Relaxed structures from a DFT study of an adlayer of atomic I on Si-terminated TaSi2(10-12)

They can include metastable forms and reference structures, such as a clean host or a free molecule. Learned potentials proposed many of the starting structures, and made any amorphous part.

A slab (ISi60Ta27), relaxed in rev-vdW-DF2 with the first 45 atoms held:
88
Lattice="14.3049 0 0 -4.6427 10.6756 0 0 0 22.5" pbc="T T F"
Si 10.787 1.638 6
Si 6.519 2.264 6.038
Si -0.298 5.197 6
Si 9.74 5.822 6.038
Si 2.923 8.755 6
Si -1.344 9.381 6.038
Si 13.721 0.529 6.488
Si 2.636 4.087 6.488
Si 5.857 7.646 6.488
Ta 8.317 0.564 6.88
Si 4.068 1.101 6.86
Ta 11.538 4.123 6.88
Si 7.289 4.66 6.86
Ta 0.454 7.681 6.88
Si 10.509 8.218 6.86
Ta 0.257 3.004 7.31
Ta 3.478 6.563 7.31
Ta 6.698 10.121 7.31
Ta 1.67 0.107 7.74
Ta 4.891 3.665 7.74
Ta 8.112 7.224 7.74
Si 9.069 3.049 7.759
Si -2.015 6.607 7.759
Si 1.205 10.166 7.759
Si 12.182 1.921 8.132
Si 1.098 5.48 8.132
Si 4.319 9.038 8.132
Si 6.761 2.045 8.581
Si 2.493 2.671 8.62
Si 9.981 5.604 8.581
Si 5.714 6.229 8.62
Si -1.103 9.162 8.581
Si 8.935 9.788 8.62
Si 9.695 0.936 9.069
Si -1.389 4.494 9.069
Si 1.831 8.053 9.069
Si 0.042 1.508 9.442
Si 3.263 5.067 9.442
Si 6.483 8.625 9.442
Ta 4.291 0.971 9.461
Ta 7.512 4.53 9.461
Ta 10.733 8.088 9.461
Ta 10.536 3.411 9.891
Ta -0.548 6.97 9.891
Ta 2.672 10.528 9.891
Ta 11.953 0.519 10.296
Si 5.049 3.445 10.308
Ta 0.863 4.075 10.296
Si 8.269 6.999 10.322
Ta 4.086 7.634 10.3
Si -2.803 10.566 10.321
Si 8.18 2.326 10.692
Si 11.401 5.884 10.692
Si 0.323 9.438 10.694
Si 12.766 3.092 11.166
Si 5.92 6.012 11.238
Si 1.698 6.648 11.171
Si 4.909 10.208 11.175
Si 2.706 2.462 11.254
Si 9.104 9.557 11.288
Si 5.663 1.367 11.706
Si 8.87 4.924 11.714
Si -2.211 8.447 11.756
Ta 0.27 1.447 12.002
Ta 3.511 4.967 12.02
Ta 6.706 8.525 12.018
Si 10.392 1.929 12.209
Si -0.653 5.466 12.172
Si 2.549 9.043 12.208
Ta 3.363 0.234 12.38
Ta 6.55 3.791 12.378
Ta 9.768 7.326 12.419
Ta 7.917 0.923 12.841
Ta 11.136 4.47 12.834
Ta 0.062 8.031 12.845
Si 12.164 0.279 12.934
Si 1.138 3.827 12.942
Si 4.345 7.386 12.944
Si -3.624 9.942 13.139
Si 4.158 2.67 13.238
Si 7.325 6.227 13.237
Si 12.765 2.645 13.576
Si 8.872 3.323 13.623
Si 1.692 6.2 13.576
Si -2.134 6.768 13.617
Si 4.886 9.757 13.58
Si 1.02 10.434 13.615
I 9.763 8.591 15.158

A slab (ISi60Ta27), relaxed in rev-vdW-DF2 with the first 45 atoms held:
88
Lattice="14.3049 0 0 -4.6427 10.6756 0 0 0 22.5" pbc="T T F"
Si 10.787 1.638 6
Si 6.519 2.264 6.038
Si -0.298 5.197 6
Si 9.74 5.822 6.038
Si 2.923 8.755 6
Si -1.344 9.381 6.038
Si 13.721 0.529 6.488
Si 2.636 4.087 6.488
Si 5.857 7.646 6.488
Ta 8.317 0.564 6.88
Si 4.068 1.101 6.86
Ta 11.538 4.123 6.88
Si 7.289 4.66 6.86
Ta 0.454 7.681 6.88
Si 10.509 8.218 6.86
Ta 0.257 3.004 7.31
Ta 3.478 6.563 7.31
Ta 6.698 10.121 7.31
Ta 1.67 0.107 7.74
Ta 4.891 3.665 7.74
Ta 8.112 7.224 7.74
Si 9.069 3.049 7.759
Si -2.015 6.607 7.759
Si 1.205 10.166 7.759
Si 12.182 1.921 8.132
Si 1.098 5.48 8.132
Si 4.319 9.038 8.132
Si 6.761 2.045 8.581
Si 2.493 2.671 8.62
Si 9.981 5.604 8.581
Si 5.714 6.229 8.62
Si -1.103 9.162 8.581
Si 8.935 9.788 8.62
Si 9.695 0.936 9.069
Si -1.389 4.494 9.069
Si 1.831 8.053 9.069
Si 0.042 1.508 9.442
Si 3.263 5.067 9.442
Si 6.483 8.625 9.442
Ta 4.291 0.971 9.461
Ta 7.512 4.53 9.461
Ta 10.733 8.088 9.461
Ta 10.536 3.411 9.891
Ta -0.548 6.97 9.891
Ta 2.672 10.528 9.891
Ta 11.946 0.513 10.3
Si 5.048 3.444 10.305
Ta 0.866 4.073 10.305
Si 8.258 6.996 10.304
Ta 4.084 7.632 10.299
Si -2.817 10.562 10.304
Si 8.176 2.327 10.694
Si 11.403 5.88 10.703
Si 0.312 9.449 10.708
Si 12.78 3.07 11.179
Si 1.695 6.632 11.15
Si 9.148 9.582 11.229
Si 4.915 10.191 11.166
Si 2.7 2.463 11.259
Si 5.923 6.019 11.256
Si 5.653 1.367 11.697
Si 8.859 4.919 11.716
Si -2.205 8.492 11.731
Ta 0.294 1.406 12.022
Ta 3.513 4.961 12.017
Ta 6.733 8.523 12.022
Si 10.396 1.905 12.204
Si -0.667 5.478 12.223
Si 2.529 9.037 12.199
Ta 3.321 0.241 12.374
Ta 6.537 3.79 12.382
Ta 9.73 7.364 12.379
Ta 7.907 0.904 12.83
Ta 11.116 4.415 12.818
Si 12.227 0.242 12.943
Si 4.353 7.386 12.935
Ta 0.071 8.034 12.875
Si 1.131 3.816 12.956
Si 4.162 2.662 13.233
Si 7.367 6.222 13.242
Si -3.778 9.801 13.242
Si 1.767 6.23 13.537
Si -2.33 6.748 13.529
Si 12.734 2.593 13.581
Si 8.854 3.303 13.616
Si 4.911 9.771 13.571
Si 1.002 10.476 13.612
I -1.138 7.823 15.567

A slab (ISi60Ta27), relaxed in rev-vdW-DF2 with the first 45 atoms held:
88
Lattice="14.3049 0 0 -4.6427 10.6756 0 0 0 22.5" pbc="T T F"
Si 10.787 1.638 6
Si 6.519 2.264 6.038
Si -0.298 5.197 6
Si 9.74 5.822 6.038
Si 2.923 8.755 6
Si -1.344 9.381 6.038
Si 13.721 0.529 6.488
Si 2.636 4.087 6.488
Si 5.857 7.646 6.488
Ta 8.317 0.564 6.88
Si 4.068 1.101 6.86
Ta 11.538 4.123 6.88
Si 7.289 4.66 6.86
Ta 0.454 7.681 6.88
Si 10.509 8.218 6.86
Ta 0.257 3.004 7.31
Ta 3.478 6.563 7.31
Ta 6.698 10.121 7.31
Ta 1.67 0.107 7.74
Ta 4.891 3.665 7.74
Ta 8.112 7.224 7.74
Si 9.069 3.049 7.759
Si -2.015 6.607 7.759
Si 1.205 10.166 7.759
Si 12.182 1.921 8.132
Si 1.098 5.48 8.132
Si 4.319 9.038 8.132
Si 6.761 2.045 8.581
Si 2.493 2.671 8.62
Si 9.981 5.604 8.581
Si 5.714 6.229 8.62
Si -1.103 9.162 8.581
Si 8.935 9.788 8.62
Si 9.695 0.936 9.069
Si -1.389 4.494 9.069
Si 1.831 8.053 9.069
Si 0.042 1.508 9.442
Si 3.263 5.067 9.442
Si 6.483 8.625 9.442
Ta 4.291 0.971 9.461
Ta 7.512 4.53 9.461
Ta 10.733 8.088 9.461
Ta 10.536 3.411 9.891
Ta -0.548 6.97 9.891
Ta 2.672 10.528 9.891
Ta 11.946 0.517 10.3
Si 5.051 3.444 10.312
Si 8.258 6.995 10.311
Ta 4.087 7.633 10.3
Si -2.829 10.554 10.311
Ta 0.874 4.091 10.377
Si 8.176 2.326 10.699
Si 11.374 5.888 10.697
Si 0.312 9.448 10.698
Si 2.763 2.427 11.149
Si 12.793 3.101 11.206
Si 1.727 6.72 11.187
Si 9.137 9.572 11.247
Si 4.914 10.197 11.168
Si 5.933 6.018 11.254
Si 5.663 1.357 11.685
Si 8.858 4.918 11.718
Si -2.229 8.481 11.717
Ta 0.279 1.39 12.029
Ta 3.522 4.958 12.009
Ta 6.726 8.523 12.021
Si 10.4 1.925 12.201
Si -0.783 5.489 12.155
Si 2.536 9.045 12.201
Ta 3.318 0.233 12.379
Ta 6.534 3.788 12.393
Ta 9.745 7.35 12.382
Ta 7.912 0.914 12.846
Si 12.203 0.239 12.942
Ta 11.113 4.468 12.851
Si 4.378 7.346 12.946
Ta 0.028 8.053 12.866
Si 1.506 3.431 13.092
Si -3.731 9.771 13.241
Si 4.113 2.66 13.256
Si 7.36 6.217 13.255
Si 1.355 5.737 13.357
Si 12.675 2.576 13.588
Si 8.848 3.308 13.62
Si -2.276 6.879 13.604
Si 4.905 9.755 13.564
Si 0.99 10.469 13.598
I 1.185 7.307 15.492

A slab (ISi60Ta27), relaxed in rev-vdW-DF2 with the first 45 atoms held:
88
Lattice="14.3049 0 0 -4.6427 10.6756 0 0 0 22.5" pbc="T T F"
Si 10.787 1.638 6
Si 6.519 2.264 6.038
Si -0.298 5.197 6
Si 9.74 5.822 6.038
Si 2.923 8.755 6
Si -1.344 9.381 6.038
Si 13.721 0.529 6.488
Si 2.636 4.087 6.488
Si 5.857 7.646 6.488
Ta 8.317 0.564 6.88
Si 4.068 1.101 6.86
Ta 11.538 4.123 6.88
Si 7.289 4.66 6.86
Ta 0.454 7.681 6.88
Si 10.509 8.218 6.86
Ta 0.257 3.004 7.31
Ta 3.478 6.563 7.31
Ta 6.698 10.121 7.31
Ta 1.67 0.107 7.74
Ta 4.891 3.665 7.74
Ta 8.112 7.224 7.74
Si 9.069 3.049 7.759
Si -2.015 6.607 7.759
Si 1.205 10.166 7.759
Si 12.182 1.921 8.132
Si 1.098 5.48 8.132
Si 4.319 9.038 8.132
Si 6.761 2.045 8.581
Si 2.493 2.671 8.62
Si 9.981 5.604 8.581
Si 5.714 6.229 8.62
Si -1.103 9.162 8.581
Si 8.935 9.788 8.62
Si 9.695 0.936 9.069
Si -1.389 4.494 9.069
Si 1.831 8.053 9.069
Si 0.042 1.508 9.442
Si 3.263 5.067 9.442
Si 6.483 8.625 9.442
Ta 4.291 0.971 9.461
Ta 7.512 4.53 9.461
Ta 10.733 8.088 9.461
Ta 10.536 3.411 9.891
Ta -0.548 6.97 9.891
Ta 2.672 10.528 9.891
Ta 11.945 0.52 10.295
Si 5.043 3.45 10.311
Ta 0.865 4.068 10.304
Si 8.26 6.995 10.309
Ta 4.083 7.631 10.305
Si -2.794 10.572 10.329
Si 8.173 2.33 10.688
Si 11.399 5.888 10.699
Si 0.314 9.434 10.727
Si 12.775 3.077 11.169
Si 1.694 6.637 11.177
Si 9.122 9.564 11.194
Si 4.918 10.198 11.163
Si 2.715 2.444 11.256
Si 5.924 6.019 11.258
Si 5.644 1.375 11.706
Si 8.858 4.92 11.718
Si -2.221 8.483 11.691
Ta 0.275 1.407 12.019
Ta 3.505 4.964 12.031
Ta 6.727 8.525 12.023
Si 10.399 1.918 12.196
Si -0.644 5.451 12.194
Si 2.566 9.019 12.184
Ta 6.539 3.791 12.39
Ta 9.748 7.353 12.381
Ta 3.321 0.218 12.482
Ta 7.938 0.928 12.828
Ta 11.121 4.439 12.832
Si 12.215 0.254 12.933
Si 4.36 7.388 12.948
Ta 0.025 8.058 12.901
Si 1.146 3.803 12.955
Si 7.363 6.226 13.249
Si -3.843 9.806 13.205
Si 4.142 2.687 13.254
Si -2.253 6.759 13.509
Si 12.744 2.616 13.575
Si 8.865 3.316 13.622
Si 1.676 6.212 13.581
Si 4.939 9.791 13.569
Si 1.126 10.448 13.568
I -1.358 9.471 15.16

A slab (ISi60Ta27), relaxed in rev-vdW-DF2 with the first 45 atoms held:
88
Lattice="14.3049 0 0 -4.6427 10.6756 0 0 0 22.5" pbc="T T F"
Si 10.787 1.638 6
Si 6.519 2.264 6.038
Si -0.298 5.197 6
Si 9.74 5.822 6.038
Si 2.923 8.755 6
Si -1.344 9.381 6.038
Si 13.721 0.529 6.488
Si 2.636 4.087 6.488
Si 5.857 7.646 6.488
Ta 8.317 0.564 6.88
Si 4.068 1.101 6.86
Ta 11.538 4.123 6.88
Si 7.289 4.66 6.86
Ta 0.454 7.681 6.88
Si 10.509 8.218 6.86
Ta 0.257 3.004 7.31
Ta 3.478 6.563 7.31
Ta 6.698 10.121 7.31
Ta 1.67 0.107 7.74
Ta 4.891 3.665 7.74
Ta 8.112 7.224 7.74
Si 9.069 3.049 7.759
Si -2.015 6.607 7.759
Si 1.205 10.166 7.759
Si 12.182 1.921 8.132
Si 1.098 5.48 8.132
Si 4.319 9.038 8.132
Si 6.761 2.045 8.581
Si 2.493 2.671 8.62
Si 9.981 5.604 8.581
Si 5.714 6.229 8.62
Si -1.103 9.162 8.581
Si 8.935 9.788 8.62
Si 9.695 0.936 9.069
Si -1.389 4.494 9.069
Si 1.831 8.053 9.069
Si 0.042 1.508 9.442
Si 3.263 5.067 9.442
Si 6.483 8.625 9.442
Ta 4.291 0.971 9.461
Ta 7.512 4.53 9.461
Ta 10.733 8.088 9.461
Ta 10.536 3.411 9.891
Ta -0.548 6.97 9.891
Ta 2.672 10.528 9.891
Ta 11.948 0.512 10.3
Si 5.069 3.454 10.333
Ta 0.854 4.08 10.298
Si 8.264 6.993 10.313
Ta 4.086 7.628 10.295
Si -2.821 10.552 10.311
Si 8.173 2.33 10.709
Si 11.397 5.883 10.695
Si 0.315 9.441 10.694
Si 2.65 2.427 11.174
Si 12.777 3.081 11.167
Si 1.681 6.649 11.171
Si 4.91 10.194 11.17
Si 5.909 6 11.277
Si 9.142 9.572 11.265
Si 5.655 1.356 11.734
Si 8.866 4.893 11.722
Si -2.211 8.469 11.711
Ta 0.284 1.406 12.023
Ta 3.477 4.964 12
Ta 6.727 8.525 12.021
Si 10.414 1.915 12.2
Si -0.68 5.478 12.208
Si 2.537 9.035 12.201
Ta 3.319 0.226 12.386
Ta 9.771 7.341 12.387
Ta 6.539 3.784 12.478
Ta 7.924 0.893 12.838
Ta 11.138 4.469 12.837
Ta 0.048 8.03 12.838
Si 12.206 0.267 12.941
Si 1.132 3.815 12.942
Si 4.331 7.344 12.942
Si 4.066 2.687 13.194
Si 7.427 6.264 13.216
Si -3.685 9.781 13.236
Si 12.782 2.653 13.569
Si 8.917 3.283 13.623
Si 1.664 6.193 13.574
Si -2.212 6.868 13.618
Si 4.897 9.729 13.569
Si 1.01 10.394 13.622
I 5.514 3.417 15.313

A slab (I4Si60Ta27), relaxed in rev-vdW-DF2 with the first 45 atoms held:
91
Lattice="14.3049 0 0 -4.6427 10.6756 0 0 0 22.5" pbc="T T F"
Si 10.787 1.638 6
Si 6.519 2.264 6.038
Si -0.298 5.197 6
Si 9.74 5.822 6.038
Si 2.923 8.755 6
Si -1.344 9.381 6.038
Si 13.721 0.529 6.488
Si 2.636 4.087 6.488
Si 5.857 7.646 6.488
Ta 8.317 0.564 6.88
Si 4.068 1.101 6.86
Ta 11.538 4.123 6.88
Si 7.289 4.66 6.86
Ta 0.454 7.681 6.88
Si 10.509 8.218 6.86
Ta 0.257 3.004 7.31
Ta 3.478 6.563 7.31
Ta 6.698 10.121 7.31
Ta 1.67 0.107 7.74
Ta 4.891 3.665 7.74
Ta 8.112 7.224 7.74
Si 9.069 3.049 7.759
Si -2.015 6.607 7.759
Si 1.205 10.166 7.759
Si 12.182 1.921 8.132
Si 1.098 5.48 8.132
Si 4.319 9.038 8.132
Si 6.761 2.045 8.581
Si 2.493 2.671 8.62
Si 9.981 5.604 8.581
Si 5.714 6.229 8.62
Si -1.103 9.162 8.581
Si 8.935 9.788 8.62
Si 9.695 0.936 9.069
Si -1.389 4.494 9.069
Si 1.831 8.053 9.069
Si 0.042 1.508 9.442
Si 3.263 5.067 9.442
Si 6.483 8.625 9.442
Ta 4.291 0.971 9.461
Ta 7.512 4.53 9.461
Ta 10.733 8.088 9.461
Ta 10.536 3.411 9.891
Ta -0.548 6.97 9.891
Ta 2.672 10.528 9.891
Ta 11.947 0.513 10.293
Si 5.05 3.442 10.303
Ta 0.863 4.073 10.293
Si 8.27 7.01 10.303
Ta 4.087 7.635 10.291
Si -2.82 10.557 10.286
Si 8.18 2.319 10.703
Si 11.409 5.878 10.702
Si 0.314 9.439 10.704
Si 12.789 3.064 11.137
Si 1.691 6.624 11.147
Si 2.705 2.466 11.204
Si 9.155 9.593 11.231
Si 4.909 10.194 11.151
Si 5.89 6.016 11.259
Si 5.649 1.396 11.73
Si 8.897 4.917 11.739
Si -2.198 8.506 11.717
Ta 0.311 1.395 12.008
Ta 3.501 4.957 12.007
Ta 6.727 8.549 11.996
Si 10.439 1.877 12.183
Si -0.66 5.447 12.194
Si 2.536 9.014 12.193
Ta 3.286 0.26 12.354
Ta 6.516 3.805 12.397
Ta 9.766 7.376 12.36
Ta 11.161 4.413 12.845
Si 12.25 0.237 12.944
Ta 7.914 0.858 12.85
Si 1.149 3.801 12.939
Si 4.303 7.381 12.936
Ta 0.058 7.975 12.851
Si 7.433 6.367 13.146
Si 4.026 2.678 13.245
Si -3.752 9.796 13.247
Si 12.863 2.624 13.522
Si 8.83 3.152 13.489
Si 1.748 6.177 13.537
Si -2.296 6.755 13.502
Si 4.945 9.719 13.544
Si 0.896 10.317 13.502
I 6.25 5.038 15.108
I 6.708 0.694 15.557
I 10.042 4.115 15.564
I -1.12 7.755 15.576

A slab (I4Si60Ta27), relaxed in rev-vdW-DF2 with the first 45 atoms held:
91
Lattice="14.3049 0 0 -4.6427 10.6756 0 0 0 22.5" pbc="T T F"
Si 10.787 1.638 6
Si 6.519 2.264 6.038
Si -0.298 5.197 6
Si 9.74 5.822 6.038
Si 2.923 8.755 6
Si -1.344 9.381 6.038
Si 13.721 0.529 6.488
Si 2.636 4.087 6.488
Si 5.857 7.646 6.488
Ta 8.317 0.564 6.88
Si 4.068 1.101 6.86
Ta 11.538 4.123 6.88
Si 7.289 4.66 6.86
Ta 0.454 7.681 6.88
Si 10.509 8.218 6.86
Ta 0.257 3.004 7.31
Ta 3.478 6.563 7.31
Ta 6.698 10.121 7.31
Ta 1.67 0.107 7.74
Ta 4.891 3.665 7.74
Ta 8.112 7.224 7.74
Si 9.069 3.049 7.759
Si -2.015 6.607 7.759
Si 1.205 10.166 7.759
Si 12.182 1.921 8.132
Si 1.098 5.48 8.132
Si 4.319 9.038 8.132
Si 6.761 2.045 8.581
Si 2.493 2.671 8.62
Si 9.981 5.604 8.581
Si 5.714 6.229 8.62
Si -1.103 9.162 8.581
Si 8.935 9.788 8.62
Si 9.695 0.936 9.069
Si -1.389 4.494 9.069
Si 1.831 8.053 9.069
Si 0.042 1.508 9.442
Si 3.263 5.067 9.442
Si 6.483 8.625 9.442
Ta 4.291 0.971 9.461
Ta 7.512 4.53 9.461
Ta 10.733 8.088 9.461
Ta 10.536 3.411 9.891
Ta -0.548 6.97 9.891
Ta 2.672 10.528 9.891
Ta 11.948 0.513 10.29
Si 5.065 3.445 10.324
Ta 0.868 4.081 10.29
Si 8.266 7.008 10.307
Ta 4.085 7.638 10.282
Si -2.809 10.558 10.301
Si 8.187 2.32 10.696
Si 11.41 5.878 10.703
Si 0.31 9.445 10.695
Si 12.785 3.074 11.142
Si 1.68 6.645 11.142
Si 2.655 2.437 11.249
Si 9.147 9.586 11.223
Si 4.911 10.201 11.161
Si 5.892 6.008 11.26
Si 5.657 1.33 11.74
Si 8.901 4.91 11.749
Si -2.188 8.506 11.718
Ta 0.285 1.393 12.006
Ta 3.474 4.988 11.985
Ta 6.718 8.552 11.995
Si 10.443 1.884 12.189
Si -0.664 5.465 12.207
Si 2.538 9.01 12.15
Ta 3.322 0.228 12.382
Ta 6.547 3.795 12.43
Ta 9.769 7.376 12.359
Ta 7.907 0.851 12.815
Si 12.224 0.246 12.944
Si 1.099 3.835 12.934
Ta 11.165 4.421 12.853
Si 4.311 7.391 12.92
Ta 0.072 8.024 12.865
Si 4.197 2.794 13.109
Si 7.433 6.378 13.148
Si -3.782 9.799 13.241
Si 12.859 2.623 13.528
Si 8.845 3.133 13.518
Si 1.776 6.233 13.541
Si -2.293 6.768 13.509
Si 4.887 9.71 13.58
Si 1.085 10.353 13.608
I 6.285 5.075 15.132
I 3.323 1.448 15.157
I 10.078 4.134 15.584
I -1.142 7.822 15.57

A slab (I4Si60Ta27), relaxed in rev-vdW-DF2 with the first 45 atoms held:
91
Lattice="14.3049 0 0 -4.6427 10.6756 0 0 0 22.5" pbc="T T F"
Si 10.787 1.638 6
Si 6.519 2.264 6.038
Si -0.298 5.197 6
Si 9.74 5.822 6.038
Si 2.923 8.755 6
Si -1.344 9.381 6.038
Si 13.721 0.529 6.488
Si 2.636 4.087 6.488
Si 5.857 7.646 6.488
Ta 8.317 0.564 6.88
Si 4.068 1.101 6.86
Ta 11.538 4.123 6.88
Si 7.289 4.66 6.86
Ta 0.454 7.681 6.88
Si 10.509 8.218 6.86
Ta 0.257 3.004 7.31
Ta 3.478 6.563 7.31
Ta 6.698 10.121 7.31
Ta 1.67 0.107 7.74
Ta 4.891 3.665 7.74
Ta 8.112 7.224 7.74
Si 9.069 3.049 7.759
Si -2.015 6.607 7.759
Si 1.205 10.166 7.759
Si 12.182 1.921 8.132
Si 1.098 5.48 8.132
Si 4.319 9.038 8.132
Si 6.761 2.045 8.581
Si 2.493 2.671 8.62
Si 9.981 5.604 8.581
Si 5.714 6.229 8.62
Si -1.103 9.162 8.581
Si 8.935 9.788 8.62
Si 9.695 0.936 9.069
Si -1.389 4.494 9.069
Si 1.831 8.053 9.069
Si 0.042 1.508 9.442
Si 3.263 5.067 9.442
Si 6.483 8.625 9.442
Ta 4.291 0.971 9.461
Ta 7.512 4.53 9.461
Ta 10.733 8.088 9.461
Ta 10.536 3.411 9.891
Ta -0.548 6.97 9.891
Ta 2.672 10.528 9.891
Ta 11.949 0.521 10.282
Si 5.069 3.444 10.325
Ta 0.869 4.077 10.289
Si 8.281 7 10.33
Ta 4.086 7.639 10.283
Si -2.803 10.568 10.326
Si 8.181 2.323 10.685
Si 11.408 5.879 10.699
Si 0.319 9.445 10.694
Si 1.689 6.65 11.139
Si 12.769 3.096 11.167
Si 9.108 9.56 11.246
Si 4.904 10.215 11.155
Si 2.663 2.438 11.263
Si 5.883 5.991 11.251
Si 5.677 1.331 11.726
Si 8.885 4.885 11.745
Si -2.17 8.461 11.743
Ta 0.254 1.436 11.986
Ta 3.481 4.985 11.984
Ta 6.692 8.551 11.983
Si 10.412 1.902 12.16
Si -0.643 5.462 12.2
Si 2.56 9.013 12.156
Ta 3.357 0.223 12.407
Ta 6.577 3.772 12.418
Ta 9.772 7.355 12.431
Ta 7.928 0.9 12.829
Ta 11.135 4.417 12.826
Si 12.16 0.268 12.924
Si 1.094 3.828 12.941
Si 4.326 7.397 12.921
Ta 0.098 8.025 12.862
Si 4.228 2.804 13.121
Si 7.424 6.366 13.117
Si -3.668 9.938 13.129
Si 1.794 6.224 13.534
Si -2.232 6.703 13.53
Si 12.74 2.582 13.584
Si 8.955 3.212 13.625
Si 4.923 9.76 13.573
Si 1.117 10.361 13.604
I 9.533 8.674 15.134
I 3.362 1.444 15.168
I 6.551 5.046 15.174
I -1.007 7.758 15.581

A slab (I4Si60Ta27), relaxed in rev-vdW-DF2 with the first 45 atoms held:
91
Lattice="14.3049 0 0 -4.6427 10.6756 0 0 0 22.5" pbc="T T F"
Si 10.787 1.638 6
Si 6.519 2.264 6.038
Si -0.298 5.197 6
Si 9.74 5.822 6.038
Si 2.923 8.755 6
Si -1.344 9.381 6.038
Si 13.721 0.529 6.488
Si 2.636 4.087 6.488
Si 5.857 7.646 6.488
Ta 8.317 0.564 6.88
Si 4.068 1.101 6.86
Ta 11.538 4.123 6.88
Si 7.289 4.66 6.86
Ta 0.454 7.681 6.88
Si 10.509 8.218 6.86
Ta 0.257 3.004 7.31
Ta 3.478 6.563 7.31
Ta 6.698 10.121 7.31
Ta 1.67 0.107 7.74
Ta 4.891 3.665 7.74
Ta 8.112 7.224 7.74
Si 9.069 3.049 7.759
Si -2.015 6.607 7.759
Si 1.205 10.166 7.759
Si 12.182 1.921 8.132
Si 1.098 5.48 8.132
Si 4.319 9.038 8.132
Si 6.761 2.045 8.581
Si 2.493 2.671 8.62
Si 9.981 5.604 8.581
Si 5.714 6.229 8.62
Si -1.103 9.162 8.581
Si 8.935 9.788 8.62
Si 9.695 0.936 9.069
Si -1.389 4.494 9.069
Si 1.831 8.053 9.069
Si 0.042 1.508 9.442
Si 3.263 5.067 9.442
Si 6.483 8.625 9.442
Ta 4.291 0.971 9.461
Ta 7.512 4.53 9.461
Ta 10.733 8.088 9.461
Ta 10.536 3.411 9.891
Ta -0.548 6.97 9.891
Ta 2.672 10.528 9.891
Ta 11.948 0.52 10.294
Si 5.047 3.446 10.29
Si 8.266 6.999 10.304
Ta 4.083 7.63 10.298
Si -2.82 10.56 10.307
Ta 0.87 4.088 10.362
Si 8.181 2.323 10.707
Si 11.37 5.893 10.699
Si 0.322 9.433 10.701
Si 2.774 2.451 11.136
Si 4.911 10.185 11.147
Si 12.784 3.095 11.173
Si 5.936 6.028 11.208
Si 1.726 6.696 11.164
Si 9.1 9.565 11.27
Si 5.679 1.379 11.698
Si 8.876 4.95 11.724
Si -2.217 8.464 11.727
Ta 0.268 1.414 12.003
Ta 3.539 4.958 12
Ta 6.718 8.514 12.007
Si -0.758 5.444 12.105
Si 10.406 1.906 12.198
Si 2.56 9.008 12.212
Ta 3.319 0.259 12.362
Ta 6.502 3.819 12.363
Ta 9.744 7.348 12.383
Si 12.164 0.239 12.944
Ta 7.923 0.866 12.857
Ta 11.136 4.453 12.876
Ta 0.015 7.989 12.858
Si 4.382 7.327 12.957
Si 1.533 3.405 13.103
Si -3.63 9.906 13.14
Si 4.088 2.68 13.265
Si 1.362 5.698 13.335
Si 7.258 6.242 13.254
Si 12.755 2.573 13.55
Si 8.754 3.209 13.503
Si 4.954 9.722 13.532
Si 0.918 10.332 13.484
Si -2.215 6.802 13.553
I 9.731 8.526 15.163
I 1.086 7.162 15.515
I 6.725 0.673 15.576
I 9.906 4.268 15.564

A slab (I6Si60Ta27), relaxed in rev-vdW-DF2 with the first 45 atoms held:
93
Lattice="14.3049 0 0 -4.6427 10.6756 0 0 0 22.5" pbc="T T F"
Si 10.787 1.638 6
Si 6.519 2.264 6.038
Si -0.298 5.197 6
Si 9.74 5.822 6.038
Si 2.923 8.755 6
Si -1.344 9.381 6.038
Si 13.721 0.529 6.488
Si 2.636 4.087 6.488
Si 5.857 7.646 6.488
Ta 8.317 0.564 6.88
Si 4.068 1.101 6.86
Ta 11.538 4.123 6.88
Si 7.289 4.66 6.86
Ta 0.454 7.681 6.88
Si 10.509 8.218 6.86
Ta 0.257 3.004 7.31
Ta 3.478 6.563 7.31
Ta 6.698 10.121 7.31
Ta 1.67 0.107 7.74
Ta 4.891 3.665 7.74
Ta 8.112 7.224 7.74
Si 9.069 3.049 7.759
Si -2.015 6.607 7.759
Si 1.205 10.166 7.759
Si 12.182 1.921 8.132
Si 1.098 5.48 8.132
Si 4.319 9.038 8.132
Si 6.761 2.045 8.581
Si 2.493 2.671 8.62
Si 9.981 5.604 8.581
Si 5.714 6.229 8.62
Si -1.103 9.162 8.581
Si 8.935 9.788 8.62
Si 9.695 0.936 9.069
Si -1.389 4.494 9.069
Si 1.831 8.053 9.069
Si 0.042 1.508 9.442
Si 3.263 5.067 9.442
Si 6.483 8.625 9.442
Ta 4.291 0.971 9.461
Ta 7.512 4.53 9.461
Ta 10.733 8.088 9.461
Ta 10.536 3.411 9.891
Ta -0.548 6.97 9.891
Ta 2.672 10.528 9.891
Ta 11.949 0.519 10.278
Si 5.059 3.447 10.315
Ta 0.865 4.077 10.278
Si 8.28 7.006 10.315
Ta 4.086 7.636 10.278
Si -2.804 10.564 10.315
Si 8.185 2.322 10.701
Si 11.406 5.88 10.7
Si 0.322 9.439 10.7
Si 12.775 3.083 11.14
Si 1.691 6.642 11.14
Si 4.912 10.201 11.14
Si 2.661 2.44 11.232
Si 5.882 5.999 11.232
Si 9.103 9.557 11.232
Si 5.693 1.349 11.732
Si 8.913 4.908 11.732
Si -2.171 8.466 11.733
Ta 0.261 1.419 11.973
Ta 3.482 4.977 11.973
Ta 6.702 8.536 11.973
Si 10.438 1.879 12.174
Si -0.646 5.437 12.174
Si 2.575 8.996 12.174
Ta 3.322 0.244 12.413
Ta 6.543 3.803 12.413
Ta 9.764 7.361 12.413
Ta 7.945 0.851 12.844
Ta 11.166 4.41 12.844
Ta 0.082 7.968 12.844
Si 12.178 0.26 12.922
Si 1.094 3.818 12.922
Si 4.315 7.376 12.922
Si 4.185 2.796 13.115
Si 7.406 6.355 13.116
Si -3.678 9.914 13.117
Si 12.853 2.603 13.539
Si 8.851 3.146 13.499
Si 1.768 6.161 13.539
Si -2.233 6.705 13.499
Si 4.989 9.72 13.539
Si 0.988 10.263 13.499
I 3.095 1.517 15.13
I 6.316 5.074 15.132
I 9.533 8.633 15.13
I 6.848 0.561 15.575
I 10.068 4.123 15.576
I -1.014 7.678 15.575
